Relaxed surfaces of NbCo2Al4 (R-3m)

Miller indices refer to the conventional cell with roughly a = 4.2 Å, c = 19.9 Å. A slab's termination, or an adsorbate's site, needn't be the most stable one. Unless it was free, the lattice is the bulk crystal's, which may come from another functional.

A (0001) slab (8 Al, 4 Co and 2 Nb atoms), relaxed in RPBE:
14
Lattice="4.189 0 0 -2.0945 3.6278 0 0 0 27.0211" pbc="T T F"
Al 0 0 7.447
Co 2.094 1.209 8.574
Al 0 2.419 8.713
Nb 0 0 10.141
Al 2.094 1.209 11.437
Co 0 2.419 11.676
Al 0 0 12.867
Al 0 2.419 14.154
Co 0 0 15.346
Al 2.094 1.209 15.584
Nb 0 2.419 16.88
Al 0 0 18.308
Co 2.094 1.209 18.447
Al 0 2.419 19.574

A (0001) slab with C added as an adsorbate (24 Al, 1 C, 12 Co and 6 Nb atoms), relaxed in RPBE with the first 30 atoms held:
43
Lattice="0 7.2555 0 -6.2835 3.6278 0 0 0 27.0211" pbc="T T F"
Al 0 0 6.197
Al -2.094 3.628 6.197
Al -4.189 7.256 6.197
Co -2.094 1.209 7.324
Co -4.189 4.837 7.324
Co 0 4.837 7.324
Al -4.189 2.419 7.463
Al 0 2.419 7.463
Al -2.094 6.046 7.463
Nb 0 0 8.891
Nb -2.094 3.628 8.891
Nb -4.189 7.256 8.891
Al -2.094 1.209 10.187
Al -4.189 4.837 10.187
Al 0 4.837 10.187
Co -4.189 2.419 10.426
Co 0 2.419 10.426
Co -2.094 6.046 10.426
Al 0 0 11.617
Al -2.094 3.628 11.617
Al -4.189 7.256 11.617
Al -4.189 2.419 12.904
Al 0 2.419 12.904
Al -2.094 6.046 12.904
Co 0 0 14.096
Co -2.094 3.628 14.096
Co -4.189 7.256 14.096
Al -2.094 1.209 14.334
Al -4.189 4.837 14.334
Al 0 4.837 14.334
Nb -0.266 2.588 15.756
Nb -2.081 5.731 15.756
Nb -3.742 2.677 16.004
Al -6.189 3.714 16.65
Al -4.067 7.294 16.65
Co -6.249 8.485 16.795
Co -1.943 1.336 17.263
Co -4.003 4.905 17.263
Al -1.974 3.697 17.97
Al -5.879 6.325 18.484
Al -1.65 6.257 18.484
Al -4.741 9.356 18.505
C -0.256 4.689 18.821

A (0001) slab with C added as an adsorbate (24 Al, 1 C, 12 Co and 6 Nb atoms), relaxed in RPBE with the first 30 atoms held:
43
Lattice="0 7.2555 0 -6.2835 3.6278 0 0 0 27.0211" pbc="T T F"
Al 0 0 6.197
Al -2.094 3.628 6.197
Al -4.189 7.256 6.197
Co -2.094 1.209 7.324
Co -4.189 4.837 7.324
Co 0 4.837 7.324
Al -4.189 2.419 7.463
Al 0 2.419 7.463
Al -2.094 6.046 7.463
Nb 0 0 8.891
Nb -2.094 3.628 8.891
Nb -4.189 7.256 8.891
Al -2.094 1.209 10.187
Al -4.189 4.837 10.187
Al 0 4.837 10.187
Co -4.189 2.419 10.426
Co 0 2.419 10.426
Co -2.094 6.046 10.426
Al 0 0 11.617
Al -2.094 3.628 11.617
Al -4.189 7.256 11.617
Al -4.189 2.419 12.904
Al 0 2.419 12.904
Al -2.094 6.046 12.904
Co 0 0 14.096
Co -2.094 3.628 14.096
Co -4.189 7.256 14.096
Al -2.094 1.209 14.334
Al -4.189 4.837 14.334
Al 0 4.837 14.334
Nb -4.189 2.465 15.698
Nb -6.244 6.023 15.698
Nb -2.134 6.023 15.698
Co -4.189 4.837 16.802
Al -2.011 3.58 16.984
Al -0.083 7.207 16.984
Al -4.189 7.352 16.984
Co -2.094 1.209 17.174
Co 0 4.837 17.174
Al -4.189 2.805 18.461
Al -5.949 5.853 18.461
Al -2.429 5.853 18.461
C -4.189 4.837 18.848

A (0001) slab (24 Al, 12 Co and 6 Nb atoms), relaxed in RPBE with the first 30 atoms held:
42
Lattice="0 7.2555 0 -6.2835 3.6278 0 0 0 27.0211" pbc="T T F"
Al 0 0 6.197
Al -2.094 3.628 6.197
Al -4.189 7.256 6.197
Co -2.094 1.209 7.324
Co -4.189 4.837 7.324
Co 0 4.837 7.324
Al -4.189 2.419 7.463
Al 0 2.419 7.463
Al -2.094 6.046 7.463
Nb 0 0 8.891
Nb -2.094 3.628 8.891
Nb -4.189 7.256 8.891
Al -2.094 1.209 10.187
Al -4.189 4.837 10.187
Al 0 4.837 10.187
Co -4.189 2.419 10.426
Co 0 2.419 10.426
Co -2.094 6.046 10.426
Al 0 0 11.617
Al -2.094 3.628 11.617
Al -4.189 7.256 11.617
Al -4.189 2.419 12.904
Al 0 2.419 12.904
Al -2.094 6.046 12.904
Co 0 0 14.096
Co -2.094 3.628 14.096
Co -4.189 7.256 14.096
Al -2.094 1.209 14.334
Al -4.189 4.837 14.334
Al 0 4.837 14.334
Nb -3.789 2.649 15.799
Nb -0.398 2.647 15.797
Nb -2.095 5.587 15.797
Al -6.28 3.628 16.623
Al -4.187 7.258 16.623
Co -2.089 1.313 17.247
Co -4.096 4.79 17.247
Co -0.088 4.786 17.254
Al -2.093 3.629 17.942
Al -5.986 5.883 18.382
Al -2.087 6.386 18.382
Al -4.483 9.504 18.385

A (11-20) slab (16 Al, 8 Co and 4 Nb atoms), relaxed in RPBE with the first 14 atoms held:
28
Lattice="7.1888 0 0 -2.441 6.8326 0 0 0 21.0635" pbc="T T F"
Al 5.544 0.697 9.484
Co 1.057 1.662 9.484
Al 3.392 2.496 9.484
Nb -1.22 3.416 9.484
Al 1.356 4.337 9.484
Co 3.691 5.171 9.484
Al -0.797 6.136 9.484
Nb 0 0 11.579
Al 2.576 0.92 11.579
Co 4.911 1.755 11.579
Al 0.424 2.72 11.579
Al 4.324 4.113 11.579
Co -0.163 5.078 11.579
Al 2.172 5.912 11.579
Al 0.315 2.742 7.222
Al 4.433 4.09 7.222
Al 2.609 0.966 7.349
Al 2.139 5.866 7.349
Nb 0 0 7.514
Co 5.017 1.72 7.495
Co -0.269 5.112 7.495
Nb -1.22 3.416 13.55
Co 0.952 1.696 13.568
Co 3.796 5.136 13.568
Al 3.359 2.45 13.715
Al 1.389 4.383 13.715
Al 5.653 0.674 13.842
Al -0.906 6.158 13.842

A (11-20) slab with C added as an adsorbate (16 Al, 1 C, 8 Co and 4 Nb atoms), relaxed in RPBE with the first 14 atoms held:
29
Lattice="7.1888 0 0 -2.441 6.8326 0 0 0 21.0635" pbc="T T F"
Al 0.315 2.742 5.972
Al 4.433 4.09 5.972
Al 2.609 0.966 6.099
Al 2.139 5.866 6.099
Co 5.017 1.72 6.245
Co -0.269 5.112 6.245
Nb 0 0 6.264
Al 5.544 0.697 8.234
Co 1.057 1.662 8.234
Al 3.392 2.496 8.234
Nb -1.22 3.416 8.234
Al 1.356 4.337 8.234
Co 3.691 5.171 8.234
Al -0.797 6.136 8.234
Al 2.588 0.901 10.309
Al 0.58 2.733 10.278
Al 4.167 4.099 10.278
Al 2.16 5.931 10.309
Co 4.927 1.756 10.357
Co -0.179 5.077 10.357
Nb 0 0 10.477
Nb -1.22 3.416 12.105
Co 0.857 1.695 12.434
Co 3.891 5.137 12.434
Al 3.315 2.479 12.512
Al 1.433 4.354 12.512
C 0 0 12.649
Al 5.274 0.642 12.635
Al -0.526 6.191 12.635

A (11-20) slab (16 Al, 8 Co and 4 Nb atoms), relaxed in RPBE with the first 14 atoms held:
28
Lattice="7.1888 0 0 -2.441 6.8326 0 0 0 21.0635" pbc="T T F"
Al 0.315 2.742 5.972
Al 4.433 4.09 5.972
Al 2.609 0.966 6.099
Al 2.139 5.866 6.099
Co 5.017 1.72 6.245
Co -0.269 5.112 6.245
Nb 0 0 6.264
Al 5.544 0.697 8.234
Co 1.057 1.662 8.234
Al 3.392 2.496 8.234
Nb -1.22 3.416 8.234
Al 1.356 4.337 8.234
Co 3.691 5.171 8.234
Al -0.797 6.136 8.234
Al 0.551 2.75 10.249
Al 4.196 4.083 10.249
Co 4.949 1.756 10.346
Co -0.201 5.076 10.346
Al 2.599 0.889 10.356
Al 2.148 5.943 10.356
Nb 0 0 10.563
Nb -1.22 3.416 12.133
Co 0.945 1.658 12.282
Co 3.803 5.174 12.282
Al 3.361 2.464 12.483
Al 1.387 4.368 12.483
Al 5.559 0.703 12.681
Al -0.811 6.13 12.681
